Relaxed surfaces of RuFe2Te3Se3 (Pmn21)

Miller indices refer to the conventional cell with roughly a = 3.8 Å, b = 15.1 Å, c = 6.1 Å. A slab's termination, or an adsorbate's site, needn't be the most stable one. Unless it was free, the lattice is the bulk crystal's, which may come from another functional.

A (130) slab (16 Fe, 8 Ru, 24 Se and 24 Te atoms), relaxed in r2SCAN+rVV10:
72
Lattice="6.0739 0 0 0 18.9024 0 0 0 24.8876" pbc="T T F"
Te 3.787 2.327 7.126
Te 3.854 8.604 7.34
Te 3.877 14.771 7.296
Se 5.276 17.866 7.346
Se 5.173 5.506 7.376
Se 5.2 11.639 7.516
Ru 3.099 18.867 7.905
Ru 5.984 3.329 8.02
Fe 3.114 6.338 8.082
Fe 3.119 12.544 8.132
Fe 6.005 15.808 8.135
Fe 5.988 9.591 8.226
Te 0.77 0.883 8.375
Se 2.183 16.557 8.442
Se 2.234 4.122 8.505
Te 0.818 7.252 8.519
Se 2.195 10.357 8.604
Te 0.822 13.469 8.554
Se 5.216 3.312 10.241
Te 3.816 0.122 10.253
Te 3.869 6.433 10.335
Se 5.289 15.767 10.303
Se 5.244 9.524 10.371
Te 3.873 12.666 10.392
Ru 6.067 1.092 10.891
Fe 3.066 4.135 10.864
Ru 3.041 16.68 10.883
Fe 0.012 7.381 10.984
Fe 3.061 10.383 10.965
Fe 0.02 13.623 11.017
Se 2.263 1.926 11.542
Te 0.828 5.064 11.547
Se 2.225 8.187 11.607
Te 0.825 11.312 11.64
Se 2.201 14.408 11.607
Te 0.769 17.615 11.555
Te 3.862 4.181 13.248
Se 5.238 1.085 13.281
Se 5.262 7.306 13.281
Te 3.865 10.43 13.341
Se 5.3 13.567 13.346
Te 3.806 16.781 13.333
Fe 3.057 1.871 13.871
Fe 0.025 5.111 13.923
Fe 3.049 8.112 13.904
Fe 0.029 11.358 14.024
Ru 3.03 14.401 13.997
Ru 0.004 17.716 14.005
Te 0.836 2.827 14.496
Se 2.207 5.969 14.517
Te 0.832 9.06 14.552
Se 2.179 12.181 14.647
Te 0.779 15.371 14.635
Se 2.252 18.628 14.584
Te 3.859 2.024 16.334
Se 5.232 5.136 16.284
Te 3.855 8.241 16.369
Se 5.271 11.371 16.383
Se 5.22 17.838 16.446
Te 3.807 14.61 16.513
Fe 2.951 5.902 16.661
Fe 0.082 2.949 16.756
Fe 0.077 9.155 16.806
Fe 2.968 18.588 16.752
Ru 2.947 12.164 16.867
Ru 0.062 15.529 16.982
Se 2.163 3.854 17.372
Te 0.817 6.889 17.548
Se 2.136 9.987 17.512
Se 2.239 16.53 17.542
Te 0.84 0.722 17.591
Te 0.75 13.166 17.762

A (021) slab (24 Fe, 12 Ru, 36 Se and 36 Te atoms), relaxed in r2SCAN+rVV10 with the first 44 atoms held:
108
Lattice="3.7843 0 0 0 38.7805 0 0 0 28.6225" pbc="T T F"
Fe 1.892 3.071 11.779
Te 0 14.009 11.751
Fe 1.892 22.461 11.779
Te 0 33.399 11.751
Se 0 11.31 11.944
Se 0 30.7 11.944
Te 1.892 8.449 12.389
Te 1.892 27.839 12.389
Fe 0 6.811 12.669
Fe 0 26.201 12.669
Se 1.892 5.252 12.861
Se 1.892 24.642 12.861
Te 0 2.445 13.318
Te 0 21.835 13.318
Fe 1.892 10.746 13.408
Se 0 19.136 13.369
Fe 1.892 30.137 13.408
Se 0 38.526 13.369
Te 1.892 16.212 13.877
Te 1.892 35.602 13.877
Ru 0 14.525 14.242
Ru 0 33.916 14.242
Se 1.892 12.884 14.498
Se 1.892 32.274 14.498
Te 0 10.107 14.943
Ru 1.892 18.533 14.917
Te 0 29.498 14.943
Ru 1.892 37.924 14.917
Se 0 7.399 15.032
Se 0 26.789 15.032
Te 1.892 4.582 15.487
Te 1.892 23.973 15.487
Fe 0 2.946 15.781
Fe 0 22.337 15.781
Se 1.892 1.395 16.017
Se 1.892 20.786 16.017
Fe 1.892 6.876 16.514
Te 0 17.814 16.485
Fe 1.892 26.266 16.514
Te 0 37.205 16.485
Se 0 15.115 16.678
Se 0 34.505 16.678
Te 1.892 12.254 17.123
Te 1.892 31.644 17.123
Se 0 7.412 7.276
Te 1.892 4.702 7.381
Te 1.892 24.26 7.5
Se 1.892 1.691 8.14
Fe 0 3.121 8.187
Se 1.892 21.131 8.153
Fe 0 22.541 8.153
Se 0 15.391 8.593
Te 0 17.966 8.61
Se 0 34.777 8.593
Te 0 37.352 8.609
Fe 1.892 7.077 8.662
Te 1.892 12.39 8.912
Fe 1.892 26.344 8.852
Te 1.892 31.768 8.937
Se 1.892 9.132 9.731
Ru 0 10.692 9.679
Se 1.892 28.484 9.695
Ru 0 30.085 9.665
Te 0 6.344 10.218
Ru 1.892 14.713 10.18
Te 0 25.734 10.228
Ru 1.892 34.103 10.181
Se 0 23.017 10.347
Se 0 3.63 10.35
Te 1.892 0.768 10.703
Te 1.892 20.164 10.694
Fe 0 18.518 11.038
Fe 0 37.909 11.04
Se 1.892 16.957 11.288
Se 1.892 36.346 11.289
Se 1.892 9.012 17.413
Fe 0 10.583 17.396
Se 1.892 28.402 17.419
Fe 0 29.978 17.399
Se 0 3.518 18.128
Te 0 6.26 18.082
Fe 1.892 14.554 18.132
Se 0 22.888 18.129
Te 0 25.649 18.079
Fe 1.892 33.962 18.116
Te 1.892 0.648 18.632
Te 1.892 20.008 18.633
Ru 0 18.303 18.914
Ru 0 37.712 19.01
Se 1.892 36.073 19.248
Fe 1.892 10.195 19.273
Se 1.892 16.725 19.271
Fe 1.892 29.576 19.281
Ru 1.892 2.967 19.66
Se 0 11.202 19.75
Te 0 14.047 19.741
Ru 1.892 22.345 19.709
Te 0 33.443 19.747
Se 0 30.593 19.75
Fe 0 6.572 20.479
Fe 0 25.942 20.477
Se 1.892 5.167 20.726
Te 1.892 8.2 20.685
Se 1.892 24.528 20.734
Te 1.892 27.592 20.709
Te 0 21.167 21.141
Se 0 38.417 21.349
Te 0 2.226 21.402

A (120) slab (16 Fe, 8 Ru, 24 Se and 24 Te atoms), relaxed in r2SCAN+rVV10:
72
Lattice="6.0739 0 0 0 16.9026 0 0 0 28.3439" pbc="T T F"
Te 3.956 7.865 7.448
Se 5.217 4.639 7.918
Te 3.848 1.663 8.28
Fe 3.191 5.646 8.474
Fe 0.017 8.603 8.484
Se 2.057 9.607 8.479
Te 0.909 6.482 8.628
Se 5.277 15.296 9.01
Ru 6.003 2.732 9.197
Se 2.269 3.613 9.391
Te 3.882 12.38 9.438
Ru 3.13 16.372 9.401
Te 0.81 0.395 9.596
Fe 6.011 13.476 10.194
Se 5.175 9.446 10.267
Se 2.198 14.253 10.377
Te 3.853 6.324 10.648
Fe 3.013 10.304 10.616
Fe 6.063 7.406 11.046
Te 0.811 11.349 11.104
Se 5.165 3.343 11.239
Se 2.198 8.282 11.611
Te 3.799 0.125 11.674
Fe 3.039 4.2 11.656
Ru 6.048 1.241 12.068
Te 0.822 5.261 12.134
Se 5.273 13.845 12.326
Se 2.236 2.145 12.632
Ru 3.028 14.835 12.756
Te 3.834 10.825 12.917
Te 0.75 15.892 13.194
Se 5.257 7.737 13.379
Fe 0.005 11.872 13.438
Fe 3.046 8.631 13.886
Se 2.194 12.749 13.903
Te 3.838 4.682 13.967
Se 5.231 1.612 14.441
Te 0.801 9.679 14.376
Fe 0.009 5.73 14.458
Fe 3.042 2.489 14.906
Se 2.22 6.623 14.965
Te 3.787 15.371 15.149
Te 0.797 3.535 15.427
Ru 6.065 16.429 15.588
Se 5.273 12.215 15.712
Se 2.236 0.516 16.018
Te 3.859 9.1 16.21
Ru 3.011 13.119 16.276
Se 5.235 6.078 16.733
Fe 0.003 10.161 16.688
Te 0.762 14.236 16.67
Se 2.128 11.017 17.105
Te 3.848 3.012 17.24
Fe 3.026 6.955 17.298
Fe 6.05 4.057 17.728
Te 0.816 8.037 17.696
Se 5.235 0.108 17.967
Se 2.138 4.915 18.077
Fe 2.974 0.885 18.15
Te 3.847 13.966 18.748
Te 0.845 1.981 18.906
Ru 0.093 14.892 18.943
Se 5.306 10.748 18.953
Ru 2.967 11.629 19.147
Se 2.24 15.967 19.334
Te 3.946 7.879 19.716
Se 5.094 4.754 19.864
Fe 3.054 5.758 19.86
Fe 0.154 8.715 19.87
Te 0.811 12.697 20.064
Se 2.18 9.722 20.426
Te 0.919 6.496 20.896

A (010) slab (4 Fe, 2 Ru, 6 Se and 6 Te atoms), relaxed in r2SCAN+rVV10:
18
Lattice="3.7843 0 0 0 6.0739 0 0 0 29.8463" pbc="T T F"
Se 0 2.931 7.318
Fe 1.892 2.936 8.562
Te 1.892 0.598 9.455
Te 0 3.78 10.058
Fe 0 6.036 11.164
Se 0 2.087 12.135
Se 1.892 5.234 12.485
Ru 1.892 2.958 13.559
Te 1.892 0.698 14.734
Te 0 3.735 15.113
Ru 0 5.995 16.287
Se 0 2.197 17.361
Se 1.892 5.124 17.711
Fe 1.892 2.999 18.682
Te 1.892 0.743 19.788
Te 0 3.635 20.391
Fe 0 5.973 21.284
Se 1.892 5.968 22.528
